Relaxed crystal structures

FeTiO3 (R3c), relaxed in r2SCAN:
{"group": "R3c", "cell": {"a": 5.069, "c": 13.885}, "sites": [["Fe", "6a", 0, 0, 0.287], ["Ti", "6a", 0, 0, -0.0059], ["O", "18b", 0.0367, 0.3443, 0.0588]]}

Ca4Fe2Ti2O11 (Cc), relaxed in r2SCAN:
{"group": "Ia", "cell": {"a": 30.254, "b": 5.462, "c": 5.437, "beta": 89.96}, "sites": [["Ca", "4a", 0.181, 0.0184, 0.505], ["Ca", "4a", 0.0709, 0.0072, 0.5653], ["Ca", "4a", 0.9415, 0.9897, 0.5672], ["Ca", "4a", 0.8191, 0.9791, 0.5011], ["Fe", "4a", 0.2512, 0.9387, 0.9794], ["Fe", "4a", 0.1297, -0.0051, 0.0359], ["Ti", "4a", 0.004, -0.001, 0.0464], ["Ti", "4a", 0.8764, 0.0095, 0.0295], ["O", "4a", 0.251, 0.8729, 0.6362], ["O", "4a", 0.1981, 0.0751, 0.0656], ["O", "4a", 0.12, 0.2267, 0.3101], ["O", "4a", 0.1384, 0.7219, 0.2588], ["O", "4a", 0.0623, 0.9219, 0.0282], ["O", "4a", 0.0085, 0.2875, 0.2366], ["O", "4a", 0.988, 0.7805, 0.3029], ["O", "4a", 0.9349, 0.0802, 1.0134], ["O", "4a", 0.8812, 0.7735, 0.3055], ["O", "4a", 0.8616, 0.2746, 0.2572], ["O", "4a", 0.8058, 0.9274, 0.0583]]}

Ca4Fe2Ti2O11 (Cc), relaxed in r2SCAN+U:
{"group": "Ia", "cell": {"a": 30.27, "b": 5.474, "c": 5.451, "beta": 89.95}, "sites": [["Ca", "4a", 0.181, 0.0188, 0.505], ["Ca", "4a", 0.071, 0.0066, 0.569], ["Ca", "4a", 0.9417, 0.9898, 0.5685], ["Ca", "4a", 0.8195, 0.9784, 0.5022], ["Fe", "4a", 0.2513, 0.9388, 0.9802], ["Fe", "4a", 0.1294, -0.005, 0.0379], ["Ti", "4a", 0.0038, -0.0007, 0.0468], ["Ti", "4a", 0.8763, 0.0093, 0.0305], ["O", "4a", 0.2513, 0.8751, 0.635], ["O", "4a", 0.1983, 0.0766, 0.0695], ["O", "4a", 0.1198, 0.2243, 0.3144], ["O", "4a", 0.1386, 0.7196, 0.2587], ["O", "4a", 0.0622, 0.9212, 0.0286], ["O", "4a", 0.0084, 0.2881, 0.2374], ["O", "4a", 0.9878, 0.7804, 0.304], ["O", "4a", 0.935, 0.081, 0.0141], ["O", "4a", 0.8815, 0.7734, 0.3068], ["O", "4a", 0.8616, 0.2746, 0.2588], ["O", "4a", 0.8061, 0.9268, 0.0606]]}

Bi2NiTiO6 (Pc), relaxed in r2SCAN:
{"group": "Pa", "cell": {"a": 5.649, "b": 5.579, "c": 7.905, "beta": 89.79}, "sites": [["Bi", "2a", 0.59, 0.2432, 0.28], ["Bi", "2a", 0.5753, 0.2305, 0.8147], ["Ni", "2a", 0.0181, 0.2559, 0.0182], ["Ti", "2a", 0.0382, 0.2513, 0.5274], ["O", "2a", -0.0277, 0.1867, 0.273], ["O", "2a", -0.0114, 0.3146, 0.755], ["O", "2a", 0.1958, 0.5665, 0.0387], ["O", "2a", 0.2913, 0.0302, 0.968], ["O", "2a", 0.2497, 0.4993, 0.4721], ["O", "2a", 0.2401, 0.9927, 0.5389]]}

Pb2TiTcO6 (Pc), relaxed in r2SCAN:
{"group": "Pa", "cell": {"a": 5.651, "b": 5.603, "c": 7.933, "beta": 90.02}, "sites": [["Pb", "2a", 0.562, 0.252, 0.275], ["Pb", "2a", 0.5626, 0.2541, 0.7667], ["Tc", "2a", 0.023, 0.2485, 0.0206], ["Ti", "2a", 0.044, 0.2488, 0.5206], ["O", "2a", 0.0076, 0.2355, 0.2755], ["O", "2a", 0.0077, 0.268, 0.7659], ["O", "2a", 0.2576, 0.5125, 0.0289], ["O", "2a", 0.2738, 0.0037, 1.0122], ["O", "2a", 0.2533, 0.5063, 0.5133], ["O", "2a", 0.2584, 0.9979, 0.5281]]}

Pb2TiTcO6 (Pc), relaxed in r2SCAN:
{"group": "Pa", "cell": {"a": 5.645, "b": 5.605, "c": 15.861, "beta": 90.11}, "sites": [["Pb", "2a", 0.545, 0.2451, 0.129], ["Pb", "2a", 0.5766, 0.2475, 0.383], ["Pb", "2a", 0.5905, 0.2474, 0.6287], ["Pb", "2a", 0.579, 0.2536, 0.875], ["Tc", "2a", 0.0442, 0.2488, 0.0017], ["Tc", "2a", 0.0421, 0.2513, 0.2538], ["Ti", "2a", 0.0645, 0.2518, 0.504], ["Ti", "2a", 0.067, 0.2506, 0.752], ["O", "2a", 0.0455, 0.2213, 0.1276], ["O", "2a", 0.0246, 0.2663, 0.381], ["O", "2a", 0.0224, 0.2354, 0.6276], ["O", "2a", 0.0287, 0.2721, 0.8744], ["O", "2a", 0.2629, 0.5302, 0.0067], ["O", "2a", 0.3186, 0.0261, 0.9952], ["O", "2a", 0.3146, 0.4756, 0.2479], ["O", "2a", 0.261, 0.9701, 0.2587], ["O", "2a", 0.2748, 0.5042, 0.5075], ["O", "2a", 0.2748, 0.9976, 0.4999], ["O", "2a", 0.2777, 0.5029, 0.7474], ["O", "2a", 0.2773, 0.9974, 0.7551]]}

Ra2TiTcO6 (Amm2), relaxed in r2SCAN:
{"group": "Amm2", "cell": {"a": 32.39, "b": 5.796, "c": 5.816}, "sites": [["Ra", "2a", 0, 0, 0], ["Ra", "4c", 0.1255, 0, -0.0002], ["Ra", "4c", 0.2508, 0, 0.0039], ["Ra", "4c", 0.3755, 0, 0.0092], ["Ra", "2b", 0.5, 0, 0.0097], ["Tc", "4c", 0.0628, 0, 0.5], ["Tc", "4c", 0.1885, 0, 0.4996], ["Ti", "4c", 0.3136, 0, 0.5278], ["Ti", "4c", 0.4378, 0, 0.5293], ["O", "2a", 0, 0, 0.5], ["O", "4c", 0.1255, 0, 0.5001], ["O", "4c", 0.2517, 0, 0.4963], ["O", "4c", 0.3756, 0, 0.4936], ["O", "2b", 0.5, 0, 0.4932], ["O", "8f", 0.0628, 0.25, 0.25], ["O", "8f", 0.1885, 0.2502, 0.2499], ["O", "8f", 0.3135, 0.2599, 0.2351], ["O", "8f", 0.4378, 0.2605, 0.2356]]}

Pb2TiTcO6 (Pm), relaxed in r2SCAN:
{"group": "Pm", "cell": {"a": 5.599, "b": 16.818, "c": 4.015, "beta": 89.95}, "sites": [["Pb", "1a", 0.52, 0, 0.55], ["Pb", "2c", 0.0023, 0.17, 0.5703], ["Pb", "2c", 0.4992, 0.3367, 0.5911], ["Pb", "1b", -0.0011, 0.5, 0.599], ["Tc", "1a", 0.0027, 0, 0.0228], ["Tc", "2c", 0.4984, 0.1674, 0.021], ["Ti", "2c", -0.0016, 0.3338, 0.0547], ["Ti", "1b", 0.4982, 0.5, 0.0562], ["O", "1a", -0.0101, 0, 0.5187], ["O", "2c", 0.4986, 0.1676, 0.5167], ["O", "2c", -0.0011, 0.3344, 0.5025], ["O", "1b", 0.4988, 0.5, 0.5013], ["O", "2c", 0.2461, 0.0849, 0.0089], ["O", "2c", 0.747, 0.083, 0.0068], ["O", "2c", 0.2458, 0.2529, -0.0027], ["O", "2c", 0.7539, 0.2521, -0.0021], ["O", "2c", 0.2494, 0.4176, 0.9908], ["O", "2c", 0.7478, 0.4173, 0.9909]]}

Pb2TiTcO6 (Pma2), relaxed in r2SCAN:
{"group": "Pma2", "cell": {"a": 5.596, "b": 22.421, "c": 4.018}, "sites": [["Pb", "2c", 0.25, 0.9385, 0.552], ["Pb", "2c", 0.25, 0.1911, 0.5654], ["Pb", "2c", 0.25, 0.6845, 0.585], ["Pb", "2c", 0.25, 0.4378, 0.5928], ["Tc", "2c", 0.25, 0.0635, 0.0179], ["Tc", "2c", 0.25, 0.8115, 0.0155], ["Ti", "2c", 0.25, 0.3135, 0.0493], ["Ti", "2c", 0.25, 0.5619, 0.0515], ["O", "2c", 0.25, 0.0619, 0.5136], ["O", "2c", 0.25, 0.8109, 0.511], ["O", "2c", 0.25, 0.3138, 0.4973], ["O", "2c", 0.25, 0.5625, 0.4952], ["O", "2a", 0, 0, 0.0024], ["O", "4d", 0.0005, 0.1261, 0.0015], ["O", "4d", 0.0043, 0.2524, 0.9924], ["O", "4d", -0.0005, 0.3762, 0.9857], ["O", "2b", 0, 0.5, 0.9851]]}

Sr4Fe2Ti2O11 (Cc), relaxed in r2SCAN:
{"group": "Ia", "cell": {"a": 31.528, "b": 5.569, "c": 5.513, "beta": 90.11}, "sites": [["Sr", "4a", 0.181, 0.0124, 0.5], ["Sr", "4a", 0.0694, 0.0028, 0.5021], ["Sr", "4a", 0.9434, 0.9999, 0.5008], ["Sr", "4a", 0.8211, 0.9858, 0.495], ["Fe", "4a", 0.2522, 0.9347, 0.9606], ["Fe", "4a", 0.1295, 0.9984, 0.0028], ["Ti", "4a", 0.0057, -0.002, 0.0015], ["Ti", "4a", 0.8795, 0.0031, -0.0014], ["O", "4a", 0.2519, 0.8609, 0.6277], ["O", "4a", 0.1978, 0.0457, 0.0147], ["O", "4a", 0.1246, 0.2516, 0.2513], ["O", "4a", 0.1315, 0.7493, 0.252], ["O", "4a", 0.0627, 0.9716, 0.0027], ["O", "4a", 0.0033, 0.25, 0.252], ["O", "4a", 0.9965, 0.7498, 0.2518], ["O", "4a", 0.9366, 0.0286, 0.0017], ["O", "4a", 0.8783, 0.7475, 0.2481], ["O", "4a", 0.8709, 0.2506, 0.2498], ["O", "4a", 0.8077, 0.9573, 0.0104]]}

Pb2TiTcO6 (Imm2), relaxed in r2SCAN:
{"group": "Imm2", "cell": {"a": 7.297, "b": 7.264, "c": 10.346}, "sites": [["Pb", "4d", 0, 0.2545, 0.517], ["Pb", "4c", 0.253, 0, 0.7608], ["Tc", "4d", 0, 0.2509, 0.006], ["Ti", "4c", 0.247, 0, 0.2582], ["O", "2a", 0, 0, 0.9367], ["O", "2b", 0, 0.5, 0.0744], ["O", "2a", 0, 0, 0.3163], ["O", "2b", 0, 0.5, 0.6863], ["O", "8e", 0.1936, 0.1961, 0.1294], ["O", "8e", 0.1918, 0.3047, 0.8806]]}
